Relaxed structures from a DFT study of interstitial O near the interface of amorphous SiO2 on amorphous InGaZnO4

They can include metastable forms and reference structures, such as a clean host or a free molecule. Learned potentials proposed many of the starting structures, and made any amorphous part.

A periodic cell (Ga20In20O151Si35Zn20, charge -2), relaxed in r2SCAN:
246
Lattice="11 0 0 0 11 0 0 0 26.3236" pbc="T T T"
Si 9.326 10.187 0.064
O 7.652 10.053 0.25
O 9.825 0.663 0.276
O 6.862 1.876 0.256
O 1.503 7.764 0.374
O 4.639 10.432 0.402
O 4.596 3.338 0.512
Zn 0.683 5.823 0.621
Zn 8.868 2.196 0.668
In 4.775 5.467 0.744
Ga 6.322 0.237 0.818
O 1.87 2.613 0.768
O 1.943 10.562 0.795
O 9.734 6.149 1.011
O 10.097 9.223 1.137
O 2.739 5.63 1.275
O 6.926 7.489 1.3
Ga 0.935 8.975 1.779
In 8.948 7.705 2.02
Zn 2.406 3.98 2.141
In 1.664 1.131 2.234
O 8.802 3.216 2.275
O 0.618 4.789 2.46
Zn 4.428 9.608 2.462
O 6.121 0.121 2.598
O 4.904 5.952 2.768
O 2.599 8.594 2.754
Zn 3.081 6.73 2.977
Ga 10.332 3.687 3.114
O 3.373 0.095 3.217
O 5.96 3.034 3.175
O 10.833 7.665 3.213
O 0.668 10.386 3.167
Zn 6.398 7.366 3.288
O 2.949 2.672 3.428
O 0.231 2.105 3.46
Zn 7.728 2.442 3.672
O 8.167 8.658 3.738
In 4.891 1.403 3.839
Ga 5.71 4.697 3.856
O 7.232 5.733 4.034
O 5.309 8.76 3.963
Zn 0.484 6.003 4.08
Zn 7.054 10.217 4.134
Ga 2.208 9.949 4.15
O 8.408 0.774 4.44
O 10.055 4.638 4.732
O 2.338 6.196 4.712
In 10.55 0.611 4.754
In 9.805 8.31 4.983
Ga 2.463 2.321 5.181
O 5.749 0.088 5.443
O 1.786 0.625 5.391
O 4.822 4.787 5.477
O 2.722 9.054 5.649
O 7.23 3.218 5.684
O 4.276 2.194 5.763
In 8.135 5.243 5.806
Zn 4.935 9.049 5.884
O 10.821 9.846 5.87
Ga 3.114 5.135 6.062
O 0.173 7.019 6.144
O 1.848 3.7 6.251
O 10.136 1.912 6.388
Zn 10.799 3.756 6.378
O 8.618 7.258 6.437
In 7.946 1.327 6.517
Ga 1.862 7.641 6.466
Ga 5.558 3.547 6.746
Ga 4.707 0.781 6.997
O 6.052 7.89 6.995
O 8.257 10.309 7.05
O 2.948 6.432 7.333
In 2.045 10.544 7.269
O 9.468 4.845 7.482
Ga 7.599 8.665 7.633
O 4.254 10.076 7.557
O 6.099 1.75 7.732
O 6.69 4.924 7.661
Ga 10.071 6.766 7.694
Zn 10.081 9.944 7.711
O 3.01 1.295 7.936
O 4.08 3.995 7.936
O 1.592 8.644 8.163
Zn 10.433 1.728 8.397
Ga 2.533 2.987 8.383
Zn 5.676 6.599 8.374
O 0.413 0.084 8.51
O 8.514 2.165 8.518
O 9.345 8.302 8.633
O 0.677 3.262 8.73
Ga 7.989 3.973 8.665
O 0.383 6.177 8.897
In 2.335 6.934 9.36
O 6.903 9.174 9.35
O 4.356 7.59 9.521
Ga 6.691 1.399 9.583
In 4.818 9.586 9.601
Ga 10.822 4.619 9.675
Zn 4.837 4.056 9.825
O 6.624 3.289 9.949
Zn 1.009 9.607 9.979
O 5.113 0.567 10.096
O 8.98 4.761 10.053
O 3.167 2.936 10.219
O 6.353 6.158 10.429
O 3.53 5.493 10.567
In 8.542 9.239 10.608
O 2.854 10.052 10.723
O 10.363 10.245 10.792
O 7.803 0.745 10.957
In 3.251 1.043 11.018
O 1.446 7.932 11.089
Ga 7.963 5.822 11.236
O 0.622 4.906 11.325
Ga 4.8 6.687 11.312
O 9.911 2.497 11.36
Zn 2.437 4.174 11.507
O 9.084 7.228 11.596
Ga 10.63 0.824 11.727
In 7.865 2.763 11.767
O 1.345 1.493 11.969
O 4.757 8.406 12.078
In 0.22 6.822 12.342
O 5.805 2.495 12.389
O 7.545 9.319 12.494
Zn 10.732 3.744 12.621
O 7.627 4.679 12.628
In 2.731 8.891 12.695
Zn 7.938 0.192 13.002
O 3.699 1.067 13.108
O 4.598 5.648 13.074
O 9.961 10.994 13.307
O 2.217 6.807 13.401
O 2.488 4.096 13.452
Zn 8.555 7.942 13.46
Ga 5.817 9.165 13.455
O 6.045 0.063 13.609
Si 5.226 1.477 13.552
O 10.275 5.42 13.617
O 10.439 8.337 13.647
O 1.401 10.107 13.774
O 8.28 2.019 13.852
In 5.994 4.164 13.915
Si 3.144 5.557 13.881
In 1.943 1.907 13.983
Si 10.843 9.846 14.087
O 10.912 2.595 14.156
O 6.8 7.834 14.427
O 4.147 9.208 14.502
O 5.237 2.439 14.83
Si 9.461 2.44 14.888
Si 9.777 5.348 15.153
O 9.067 3.927 15.447
O 8.72 6.562 15.441
O 6.345 5.353 15.496
O 3.434 5.6 15.476
Si 7.082 6.737 15.615
O 10.33 9.967 15.637
O 2.171 1.984 15.963
O 0.072 5.519 16.1
Si 4.113 9.669 16.065
O 9.662 1.468 16.162
O 5.409 10.596 16.319
O 2.792 10.482 16.513
Si 9.501 10.931 16.63
O 7.912 10.643 16.654
O 4.442 3.71 17.025
Si 3.636 5.088 16.998
Si 2.537 0.975 17.133
O 6.718 7.386 17.055
O 4.271 8.421 17.074
Si 6.529 0.149 17.323
O 6.378 1.761 17.453
O 2.145 4.929 17.643
Si 0.604 5.417 17.605
Si 5.013 2.518 17.927
Si 5.311 7.469 17.859
O 3.849 1.399 18.006
O 4.509 6.075 17.951
O 10.059 10.686 18.124
O 1.353 0.933 18.233
O 0.503 6.915 18.236
O 10.656 4.433 18.477
O 6.399 10.541 18.829
Si 10.994 0.651 19.018
O 10.121 1.986 19.281
O 5.741 8.04 19.325
O 5.353 3.14 19.39
O 2.522 8.015 19.57
Si 1.06 7.322 19.683
Si 10.401 3.49 19.765
Si 5.798 9.554 19.946
O 4.244 9.877 20.297
O 0.08 8.364 20.441
O 0.334 10.978 20.439
O 3.159 4.145 20.471
O 1.204 5.984 20.567
O 0.719 3.437 20.7
Si 4.734 3.876 20.668
O 9.162 4.031 20.666
Si 3.262 8.72 20.835
O 5.395 5.338 20.926
Si 1.759 4.58 21.12
Si 0.566 9.654 21.311
O 6.572 9.662 21.352
O 4.001 7.562 21.698
O 2.119 9.438 21.719
O 4.958 2.949 21.966
Si 5.019 6.376 22.113
Si 8.801 3.938 22.246
O 7.559 2.928 22.448
O 6.399 7.04 22.569
O 1.877 4.762 22.713
O 10.779 9.783 22.691
O 8.414 5.397 22.84
O 8.864 8.012 22.843
O 6.013 0.777 22.864
Si 6.112 2.377 22.938
Si 6.698 10.311 22.857
O 8.298 10.586 23.023
O 10.118 3.495 23.058
Si 7.836 6.842 23.245
O 4.348 5.51 23.327
Si 9.383 9.457 23.39
Si 2.859 5.167 23.919
O 6.14 9.405 24.054
O 5.808 2.888 24.432
Si 10.587 3.572 24.62
O 2.418 6.566 24.621
O 0.744 2.436 24.757
O 2.902 3.874 24.901
O 7.655 6.865 24.863
O 9.615 9.441 24.975
O 2.943 9.279 25.089
O 0.023 5.013 25.2
O 3.02 1.088 25.253
O 9.165 3.322 25.435
Si 2.192 2.507 25.505
Si 2.793 7.745 25.681
In 6.355 8.345 25.804
In 8.606 5.296 25.946
Si 5.957 3.131 26.024
Si 3.124 10.627 25.999
O 4.372 7.4 26.16
O 6.66 4.604 26.286

A periodic cell (Ga20In20O151Si35Zn20, charge -1, net moment 1 μB), relaxed in r2SCAN:
246
Lattice="11 0 0 0 11 0 0 0 26.3236" pbc="T T T"
O 6.803 4.627 0.071
O 7.604 10.017 0.148
Si 9.287 10.104 0.085
O 9.747 0.572 0.427
O 6.698 1.957 0.409
Zn 0.482 5.786 0.523
O 1.587 7.471 0.494
Zn 8.822 2.175 0.587
O 4.569 3.776 0.565
Ga 6.265 0.208 0.703
O 2.088 2.491 0.736
O 2.119 10.405 0.838
In 5.285 5.948 1.01
O 9.59 6.004 0.995
O 6.752 7.452 1.08
O 9.979 9.047 1.139
O 4.105 7.876 1.792
Ga 0.813 8.713 1.888
Zn 3.025 3.833 1.967
In 8.678 7.53 1.965
In 1.894 0.972 2.214
O 9.092 3.23 2.18
O 1.096 4.772 2.187
O 6.117 10.853 2.49
O 4.303 5.28 2.748
Zn 4.848 9.34 2.704
Ga 10.727 3.659 2.871
O 10.705 7.446 3.063
O 2.194 8.23 3.12
O 0.683 10.315 3.132
O 6.025 2.798 3.213
O 3.548 10.751 3.335
O 0.511 2.086 3.391
O 3.177 2.419 3.413
Zn 7.881 2.474 3.435
Zn 3.681 7.008 3.638
O 8.101 8.542 3.716
Ga 5.597 4.471 3.817
Zn 0.851 6.029 3.823
O 7.034 5.627 3.938
Zn 7.437 10.307 3.885
In 5.015 1.147 4.009
O 8.574 0.85 4.24
Ga 2.192 9.806 4.174
O 5.114 8.209 4.395
O 10.387 4.575 4.503
In 10.65 0.64 4.655
In 9.906 8.193 4.837
O 2.443 6.151 4.936
Zn 6.806 7.388 4.933
Ga 2.549 2.189 5.154
O 6.202 10.899 5.309
O 1.74 0.548 5.407
In 8.438 4.942 5.38
O 4.791 4.558 5.478
O 7.308 3.179 5.627
O 2.638 9.046 5.77
O 10.506 9.875 5.776
O 4.237 1.843 5.916
O 8.585 6.951 5.919
Zn 5.03 9.313 6.01
O 0.196 7.045 6.12
O 10.114 1.893 6.31
O 1.892 3.55 6.265
Zn 10.898 3.68 6.291
Ga 3.17 4.985 6.261
In 7.92 1.24 6.354
Ga 1.922 7.514 6.49
Ga 5.675 3.532 6.771
O 6.234 7.944 7.009
O 9.48 4.775 7.312
In 2.012 10.492 7.276
O 3.006 6.367 7.455
Ga 10.01 6.643 7.519
O 6.144 1.842 7.625
O 4.275 10.15 7.605
O 8.152 10.547 7.561
Ga 4.521 0.974 7.655
O 6.611 4.924 7.712
Zn 10.036 9.863 7.661
O 4.03 3.896 7.919
Ga 7.531 8.846 7.923
O 1.591 8.628 8.22
O 2.77 1.258 8.25
Zn 10.386 1.688 8.319
O 9.236 8.15 8.315
Zn 5.704 6.612 8.406
O 0.331 0.02 8.468
O 8.511 2.223 8.469
Ga 2.423 3.039 8.454
Ga 7.996 4.028 8.606
O 0.592 3.259 8.759
O 0.358 6.18 8.804
Ga 6.863 1.446 9.409
In 2.3 6.958 9.4
O 4.367 7.621 9.509
O 6.852 9.057 9.643
O 5.073 0.704 9.709
Ga 10.794 4.679 9.657
In 4.777 9.607 9.741
Zn 4.867 4.097 9.839
O 6.651 3.282 9.94
O 8.96 4.891 9.952
Zn 0.948 9.622 9.965
O 3.156 3.04 10.261
O 6.286 6.084 10.453
O 3.486 5.558 10.592
O 2.864 10.108 10.749
O 10.341 10.3 10.848
O 7.707 0.683 10.875
In 3.167 1.118 10.945
In 8.393 9.601 10.9
O 1.41 7.994 11.107
Ga 7.937 5.837 11.231
O 0.554 4.963 11.327
Ga 4.779 6.727 11.325
O 9.786 2.513 11.411
Zn 2.383 4.263 11.539
O 8.978 7.29 11.666
Ga 10.589 0.885 11.787
In 7.753 2.669 11.798
O 1.287 1.584 11.944
O 4.769 8.486 12.057
In 0.155 6.894 12.342
O 5.729 2.508 12.364
Zn 10.594 3.821 12.604
O 7.625 4.641 12.604
In 2.703 8.93 12.72
O 7.588 9.456 12.825
O 3.617 1.102 13.041
O 4.577 5.709 13.09
O 9.94 0.056 13.379
O 2.195 6.859 13.406
Si 5.117 1.525 13.535
O 2.461 4.159 13.473
Ga 5.769 9.187 13.525
O 5.94 0.121 13.643
Zn 7.919 0.213 13.641
O 10.242 5.486 13.633
Zn 8.526 7.884 13.553
O 10.421 8.386 13.681
O 1.38 10.166 13.764
In 5.963 4.206 13.898
Si 3.123 5.616 13.904
In 1.907 2.003 13.966
O 8.226 2.094 13.998
O 10.87 2.677 14.142
Si 10.839 9.887 14.122
O 6.655 7.748 14.411
O 4.088 9.204 14.512
O 5.102 2.515 14.789
Si 9.473 2.534 14.963
Si 9.769 5.437 15.175
O 8.668 6.634 15.405
O 9.097 4.014 15.529
O 6.367 5.285 15.541
O 3.429 5.648 15.496
Si 7.015 6.716 15.625
O 10.347 10.017 15.679
O 2.117 1.998 15.948
O 0.056 5.671 16.11
Si 4.065 9.686 16.074
O 9.721 1.535 16.207
O 5.372 10.618 16.259
O 2.743 10.495 16.504
O 7.887 10.761 16.482
Si 9.494 10.994 16.638
Si 3.599 5.124 17.022
Si 2.474 0.988 17.12
O 4.389 3.739 17.073
O 6.679 7.387 17.055
O 4.256 8.464 17.102
Si 6.501 0.195 17.237
O 6.314 1.795 17.401
O 2.1 4.969 17.642
Si 0.574 5.5 17.618
Si 4.955 2.523 17.943
Si 5.288 7.497 17.882
O 3.787 1.405 17.995
O 4.471 6.113 17.974
O 1.268 0.921 18.196
O 9.937 10.725 18.16
O 0.514 6.983 18.275
O 10.591 4.511 18.447
O 6.433 10.537 18.715
Si 10.922 0.687 19.022
O 10.064 2.039 19.244
O 5.758 8.075 19.331
O 5.327 3.075 19.427
O 2.56 8.071 19.586
Si 10.337 3.546 19.721
Si 1.104 7.367 19.716
Si 5.843 9.612 19.893
O 4.301 9.937 20.289
O 0.282 0.029 20.443
O 3.115 4.068 20.433
O 0.128 8.402 20.484
O 0.656 3.481 20.643
O 9.102 4.077 20.638
O 1.264 6.015 20.575
Si 4.691 3.853 20.677
Si 3.304 8.795 20.84
O 5.304 5.345 20.867
Si 1.74 4.567 21.09
O 6.686 9.833 21.242
Si 0.593 9.72 21.32
O 4.028 7.632 21.713
O 2.162 9.555 21.694
O 4.912 2.997 22.029
Si 4.994 6.384 22.074
Si 8.795 3.98 22.227
O 7.488 3.082 22.497
O 6.433 6.972 22.466
O 1.852 4.679 22.687
O 10.821 9.831 22.71
O 8.86 8.091 22.787
Si 6.751 10.411 22.776
O 6.063 0.87 22.917
O 8.552 5.456 22.879
Si 6.077 2.472 23.017
O 10.108 3.412 22.978
O 8.341 10.664 23.044
Si 7.859 6.895 23.182
O 4.301 5.515 23.275
Si 9.41 9.508 23.383
O 6.13 9.385 23.825
Si 2.86 5.043 23.889
O 5.769 2.971 24.529
Si 10.509 3.449 24.556
O 2.293 6.34 24.693
O 0.664 2.35 24.823
O 2.9 3.682 24.787
O 7.644 6.921 24.792
O 9.658 9.452 24.968
O 2.911 0.913 25.127
O 10.86 4.933 25.138
O 2.851 9.086 25.083
O 9.064 3.193 25.303
Si 2.175 2.357 25.439
In 6.219 8.44 25.607
In 8.645 5.277 25.696
Si 2.799 7.556 25.672
O 4.418 7.148 25.794
Si 3.152 10.475 25.908
Si 5.9 3.286 26.122
O 4.768 10.379 26.309

A periodic cell (Ga20In20O151Si35Zn20, charge -1, net moment 1 μB), relaxed in r2SCAN:
246
Lattice="11 0 0 0 11 0 0 0 26.3236" pbc="T T T"
Si 9.314 10.052 0.131
O 7.626 9.942 0.202
O 6.848 1.881 0.379
O 1.496 7.659 0.415
O 9.795 0.515 0.464
Zn 8.914 2.135 0.602
O 4.684 3.531 0.591
O 2.77 5.391 0.553
Zn 0.613 5.755 0.586
Ga 6.307 0.178 0.719
O 2.032 2.58 0.736
In 5.076 5.739 0.744
O 2.19 10.563 0.809
O 9.606 6.054 1.048
O 6.517 7.383 1.113
O 9.941 8.998 1.215
In 8.489 7.529 1.868
Ga 0.868 8.708 1.899
Zn 2.88 3.975 1.979
In 1.895 1.067 2.201
O 9.018 3.228 2.19
O 0.935 4.755 2.345
O 6.051 10.789 2.483
O 4.395 5.446 2.72
Zn 4.612 9.39 2.683
O 2.75 8.461 2.799
Ga 10.62 3.621 2.942
O 0.745 10.256 3.11
O 6.024 2.847 3.2
O 0.038 7.505 3.151
O 0.426 2.027 3.369
O 3.118 2.582 3.431
O 3.513 10.95 3.357
Zn 7.863 2.458 3.48
Zn 3.696 6.995 3.724
O 8.138 8.521 3.676
Ga 5.607 4.541 3.77
Zn 7.394 10.275 3.855
In 5.031 1.224 4.004
O 7.071 5.644 3.98
Zn 0.79 5.903 3.973
Ga 2.253 9.82 4.111
O 8.559 0.804 4.237
O 5.144 8.256 4.28
O 10.31 4.509 4.602
In 10.643 0.598 4.665
In 9.949 8.169 4.781
Zn 6.826 7.41 4.897
O 2.449 6.162 4.955
Ga 2.541 2.225 5.154
O 6.179 10.911 5.288
O 1.733 0.582 5.407
O 4.796 4.582 5.45
In 8.383 4.947 5.467
O 7.294 3.139 5.62
O 2.626 9.025 5.695
O 10.546 9.833 5.773
O 4.243 1.892 5.915
O 8.611 6.985 5.926
Zn 5.04 9.333 5.963
O 0.204 6.997 6.114
O 10.093 1.839 6.335
O 1.879 3.568 6.3
Ga 3.188 4.986 6.277
In 7.909 1.212 6.354
Zn 10.861 3.634 6.367
Ga 1.918 7.516 6.495
Ga 5.65 3.5 6.73
O 6.211 7.939 6.955
In 1.985 10.489 7.234
O 9.451 4.777 7.36
O 3.039 6.387 7.454
Ga 10.004 6.647 7.513
O 8.153 10.502 7.512
Ga 4.497 0.968 7.646
O 6.128 1.818 7.624
Zn 10.028 9.831 7.644
O 4.247 10.144 7.565
O 6.603 4.913 7.668
O 4.021 3.897 7.904
Ga 7.521 8.812 7.9
O 2.743 1.255 8.221
O 1.589 8.619 8.176
O 9.223 8.134 8.34
Zn 10.348 1.647 8.354
Ga 2.392 3.036 8.417
Zn 5.651 6.595 8.354
O 8.484 2.214 8.482
O 0.318 10.989 8.471
Ga 7.964 4.023 8.621
O 0.553 3.246 8.739
O 0.359 6.169 8.794
Ga 6.824 1.453 9.41
In 2.287 6.959 9.394
O 4.356 7.621 9.496
Ga 10.768 4.674 9.646
O 6.832 9.068 9.61
O 5.033 0.702 9.698
In 4.754 9.606 9.72
Zn 4.832 4.096 9.826
O 6.615 3.289 9.934
O 8.939 4.872 9.971
Zn 0.929 9.635 9.961
O 3.117 3.039 10.233
O 6.279 6.091 10.434
O 3.476 5.557 10.582
O 2.842 10.108 10.735
O 7.67 0.684 10.864
In 3.141 1.121 10.937
In 8.365 9.612 10.883
O 10.317 10.306 10.857
O 1.387 7.999 11.088
Ga 7.92 5.839 11.23
O 0.533 4.963 11.315
Ga 4.775 6.727 11.312
O 9.77 2.501 11.418
Zn 2.361 4.263 11.523
O 8.965 7.291 11.664
Ga 10.576 0.88 11.81
In 7.739 2.666 11.796
O 1.273 1.584 11.951
O 4.755 8.489 12.043
In 0.137 6.898 12.334
O 5.716 2.505 12.355
Zn 10.578 3.824 12.598
O 7.608 4.639 12.6
In 2.692 8.932 12.711
O 7.576 9.466 12.816
O 3.604 1.099 13.03
O 4.569 5.712 13.076
O 9.928 0.053 13.402
O 2.186 6.861 13.387
Si 5.103 1.524 13.527
O 2.453 4.161 13.456
Zn 8.514 7.894 13.544
Ga 5.756 9.19 13.514
O 5.93 0.124 13.648
O 10.241 5.489 13.633
Zn 7.909 0.211 13.67
O 10.41 8.385 13.689
O 1.371 10.161 13.759
In 5.947 4.206 13.891
Si 3.114 5.618 13.888
In 1.904 2.014 13.972
O 8.217 2.098 14.002
O 10.863 2.682 14.135
Si 10.834 9.883 14.136
O 6.64 7.743 14.387
O 4.08 9.216 14.504
O 5.08 2.517 14.778
Si 9.468 2.542 14.962
Si 9.763 5.448 15.176
O 8.653 6.64 15.393
O 9.096 4.022 15.529
O 6.357 5.285 15.532
O 3.421 5.644 15.479
Si 7 6.718 15.608
O 10.362 10.022 15.698
O 2.106 2.009 15.956
O 0.04 5.697 16.119
Si 4.059 9.691 16.069
O 9.726 1.546 16.206
O 5.379 10.601 16.271
O 2.747 10.513 16.502
O 7.895 10.77 16.465
Si 9.501 0.007 16.644
Si 3.593 5.118 17.007
O 6.659 7.397 17.031
Si 2.472 1.002 17.13
O 4.391 3.738 17.057
O 4.229 8.455 17.084
Si 6.511 0.191 17.237
O 6.312 1.79 17.397
O 2.094 4.959 17.623
Si 0.58 5.525 17.621
Si 4.962 2.533 17.94
Si 5.269 7.497 17.864
O 3.787 1.42 18.003
O 4.46 6.109 17.96
O 1.271 0.925 18.21
O 9.926 10.76 18.174
O 0.566 7.015 18.265
O 10.591 4.558 18.469
O 6.473 10.532 18.716
Si 10.92 0.713 19.039
O 10.081 2.079 19.258
O 5.748 8.072 19.308
O 5.354 3.111 19.41
O 2.606 8.115 19.588
Si 10.349 3.587 19.742
Si 1.155 7.4 19.708
Si 5.885 9.597 19.889
O 4.36 9.967 20.311
O 3.135 4.056 20.418
O 0.264 0.05 20.462
O 0.17 8.422 20.482
O 1.328 6.043 20.554
O 0.671 3.522 20.657
Si 4.713 3.873 20.671
O 9.12 4.121 20.668
Si 3.341 8.838 20.849
O 5.296 5.375 20.885
Si 1.778 4.592 21.081
O 6.76 9.743 21.228
Si 0.614 9.741 21.33
O 4.062 7.674 21.726
O 2.191 9.607 21.682
O 4.953 3.015 22.016
Si 5.027 6.425 22.091
Si 8.815 3.989 22.256
O 7.535 3.045 22.494
O 6.476 6.991 22.472
O 1.914 4.722 22.674
O 10.853 9.818 22.73
Si 6.789 10.364 22.749
O 6.095 0.824 22.767
O 8.912 8.059 22.835
Si 6.115 2.416 22.965
O 10.143 3.452 22.995
O 8.531 5.435 22.96
O 8.368 10.625 23.068
Si 7.875 6.897 23.239
O 4.357 5.593 23.334
Si 9.452 9.484 23.42
O 6.138 9.389 23.829
Si 2.862 5.197 23.885
O 5.803 2.805 24.501
O 2.29 6.603 24.483
Si 10.574 3.499 24.565
O 0.765 2.428 24.765
O 7.641 6.945 24.849
O 2.924 3.88 24.855
O 2.8 9.265 25.011
O 9.699 9.43 25.005
O 3.04 1.083 25.124
O 10.896 4.987 25.161
O 9.161 3.197 25.349
Si 2.242 2.493 25.455
Si 2.7 7.726 25.594
In 6.171 8.451 25.626
In 8.697 5.277 25.738
Si 3.188 10.613 25.865
O 4.284 7.43 26.004
Si 5.994 3.162 26.074
O 6.793 4.592 26.232
O 4.791 10.394 26.309

A periodic cell (Ga20In20O151Si35Zn20, charge -1, net moment 1 μB), relaxed in r2SCAN:
246
Lattice="11 0 0 0 11 0 0 0 26.3236" pbc="T T T"
O 4.728 10.398 -0.002
Si 9.29 10.098 0.108
O 7.599 9.998 0.157
O 9.764 0.57 0.405
O 6.756 1.905 0.383
O 1.459 7.606 0.421
Zn 8.828 2.157 0.592
O 4.61 3.604 0.607
Zn 0.373 5.876 0.629
Ga 6.262 0.185 0.726
O 2.017 2.551 0.719
In 5.142 5.812 0.801
O 2.102 10.528 0.802
O 9.447 6.116 1.022
O 6.492 7.522 1.09
O 9.923 9.063 1.212
O 3.111 5.787 1.624
Zn 2.84 3.917 1.905
In 8.44 7.641 1.861
Ga 0.907 8.746 1.897
In 1.87 1.055 2.208
O 8.951 3.225 2.191
O 0.802 4.726 2.188
O 6.077 10.78 2.494
Zn 4.652 9.376 2.722
O 2.751 8.524 2.788
Ga 10.565 3.597 2.921
O 4.919 5.678 2.85
O 0.061 7.502 3.111
O 0.747 10.266 3.135
O 6.05 2.809 3.208
O 0.38 2.01 3.337
O 3.522 10.979 3.326
O 3.083 2.61 3.415
Zn 7.886 2.401 3.513
Zn 3.649 6.953 3.547
O 8.159 8.511 3.727
Zn 0.85 5.868 3.844
Ga 5.795 4.489 3.875
Zn 7.395 10.254 3.904
In 5.051 1.204 4.02
O 7.235 5.627 4.073
Ga 2.277 9.849 4.119
O 8.579 0.771 4.276
O 5.154 8.262 4.296
O 10.383 4.501 4.594
In 10.662 0.587 4.684
In 9.998 8.133 4.783
O 2.474 6.138 4.878
Zn 6.825 7.379 4.912
Ga 2.574 2.232 5.152
O 6.187 10.911 5.314
O 1.757 0.591 5.403
O 4.853 4.561 5.478
In 8.488 4.942 5.548
O 7.33 3.146 5.63
O 2.656 9.041 5.694
O 10.585 9.811 5.777
O 4.261 1.877 5.913
O 8.681 7.001 6.01
Zn 5.045 9.307 5.968
O 0.255 6.99 6.123
Ga 3.223 5.005 6.219
O 10.13 1.853 6.34
O 1.94 3.574 6.312
In 7.936 1.217 6.378
Zn 10.935 3.635 6.367
Ga 1.957 7.525 6.471
Ga 5.692 3.514 6.785
O 6.247 7.918 6.952
In 2.017 10.494 7.239
O 9.539 4.765 7.41
O 3.07 6.384 7.414
Ga 10.054 6.679 7.534
O 8.182 10.491 7.507
Ga 4.533 0.957 7.641
O 6.159 1.817 7.638
Zn 10.059 9.837 7.645
O 4.275 10.135 7.572
O 6.677 4.913 7.689
O 4.083 3.904 7.934
Ga 7.564 8.795 7.888
O 2.784 1.259 8.225
O 1.63 8.619 8.174
Zn 10.396 1.658 8.356
Ga 2.45 3.046 8.422
Zn 5.704 6.589 8.37
O 9.268 8.155 8.396
O 8.52 2.195 8.492
O 0.354 10.994 8.47
O 0.608 3.248 8.747
Ga 8.011 4.003 8.653
O 0.396 6.184 8.815
Ga 6.854 1.429 9.43
In 2.325 6.956 9.378
O 4.388 7.605 9.488
Ga 10.802 4.676 9.636
O 6.854 9.047 9.595
O 5.068 0.687 9.705
In 4.782 9.593 9.719
O 6.654 3.271 9.947
Zn 4.871 4.09 9.855
O 8.974 4.866 9.995
Zn 0.956 9.619 9.953
O 3.157 3.033 10.248
O 6.291 6.064 10.447
O 3.489 5.555 10.586
O 2.868 10.099 10.731
O 10.341 10.287 10.841
O 7.704 0.659 10.886
In 3.162 1.11 10.932
In 8.4 9.562 10.866
O 1.414 7.991 11.087
Ga 7.938 5.828 11.242
O 0.555 4.954 11.316
Ga 4.787 6.716 11.318
O 9.787 2.492 11.408
Zn 2.38 4.256 11.524
O 8.978 7.287 11.661
Ga 10.589 0.866 11.787
In 7.76 2.661 11.807
O 1.287 1.568 11.938
O 4.766 8.476 12.042
In 0.157 6.889 12.326
O 5.73 2.499 12.356
Zn 10.599 3.813 12.589
O 7.619 4.634 12.613
In 2.7 8.926 12.707
O 7.581 9.438 12.794
O 3.616 1.092 13.029
O 4.575 5.701 13.083
O 9.938 0.042 13.38
O 2.192 6.853 13.389
Si 5.116 1.515 13.525
O 2.461 4.151 13.46
Zn 8.524 7.885 13.549
Ga 5.765 9.182 13.51
O 5.943 0.113 13.633
Zn 7.921 0.2 13.596
O 10.246 5.482 13.623
O 10.422 8.376 13.68
O 1.378 10.156 13.763
In 5.955 4.197 13.897
Si 3.118 5.609 13.891
In 1.908 1.995 13.96
O 8.225 2.081 13.987
O 10.869 2.671 14.129
Si 10.838 9.876 14.126
O 6.645 7.748 14.404
O 4.081 9.213 14.497
O 5.097 2.502 14.781
Si 9.472 2.53 14.949
Si 9.762 5.436 15.163
O 8.655 6.629 15.387
O 9.092 4.009 15.512
O 6.353 5.283 15.537
O 3.414 5.644 15.484
Si 7.002 6.714 15.615
O 10.344 10.013 15.683
O 2.108 1.997 15.945
O 0.035 5.68 16.113
Si 4.056 9.692 16.061
O 9.722 1.536 16.196
O 5.364 10.621 16.254
O 2.737 10.5 16.504
O 7.881 10.767 16.474
Si 9.487 10.998 16.632
Si 3.581 5.121 17.011
O 6.667 7.383 17.047
Si 2.464 0.993 17.122
O 4.375 3.738 17.061
O 4.244 8.459 17.077
Si 6.495 0.197 17.229
O 6.303 1.797 17.401
O 2.081 4.966 17.63
Si 0.563 5.52 17.619
Si 4.946 2.53 17.94
Si 5.27 7.495 17.866
O 3.777 1.412 17.999
O 4.45 6.113 17.962
O 1.259 0.931 18.201
O 9.921 10.752 18.161
O 0.532 7.011 18.262
O 10.571 4.555 18.468
O 6.435 10.534 18.705
Si 10.905 0.715 19.023
O 10.059 2.077 19.245
O 5.732 8.074 19.316
O 5.324 3.103 19.417
O 2.566 8.123 19.577
Si 10.314 3.583 19.737
Si 1.118 7.401 19.703
Si 5.856 9.605 19.884
O 4.328 9.963 20.312
O 0.246 0.056 20.449
O 3.09 4.048 20.404
O 0.133 8.423 20.478
O 1.297 6.048 20.556
O 0.626 3.526 20.668
Si 4.668 3.872 20.664
O 9.075 4.109 20.657
Si 3.301 8.84 20.842
O 5.244 5.376 20.871
Si 1.741 4.593 21.078
O 6.735 9.784 21.217
Si 0.578 9.746 21.32
O 4.001 7.667 21.723
O 2.153 9.608 21.68
O 4.897 3.032 22.023
Si 4.979 6.427 22.075
Si 8.77 4.01 22.248
O 6.428 7.012 22.427
O 7.478 3.088 22.511
O 1.889 4.72 22.672
O 10.808 9.836 22.713
Si 6.748 10.397 22.739
O 6.059 0.858 22.774
O 8.86 8.088 22.822
O 8.493 5.469 22.93
Si 6.061 2.448 22.978
O 10.096 3.484 23
O 8.323 10.648 23.084
Si 7.82 6.923 23.206
O 4.323 5.594 23.328
Si 9.411 9.505 23.414
O 6.066 9.415 23.793
Si 2.85 5.145 23.888
O 5.727 2.838 24.511
Si 10.507 3.525 24.576
O 2.256 6.48 24.605
O 0.695 2.449 24.776
O 2.897 3.831 24.848
O 7.561 6.962 24.811
O 2.748 9.224 25.019
O 9.678 9.437 24.995
O 2.95 1.036 25.105
O 10.815 5.016 25.18
O 9.083 3.22 25.337
Si 2.184 2.463 25.433
Si 2.675 7.691 25.613
In 6.118 8.498 25.589
In 8.611 5.303 25.693
Si 3.121 10.582 25.869
O 4.262 7.392 25.956
Si 5.908 3.192 26.089
O 6.738 4.607 26.239
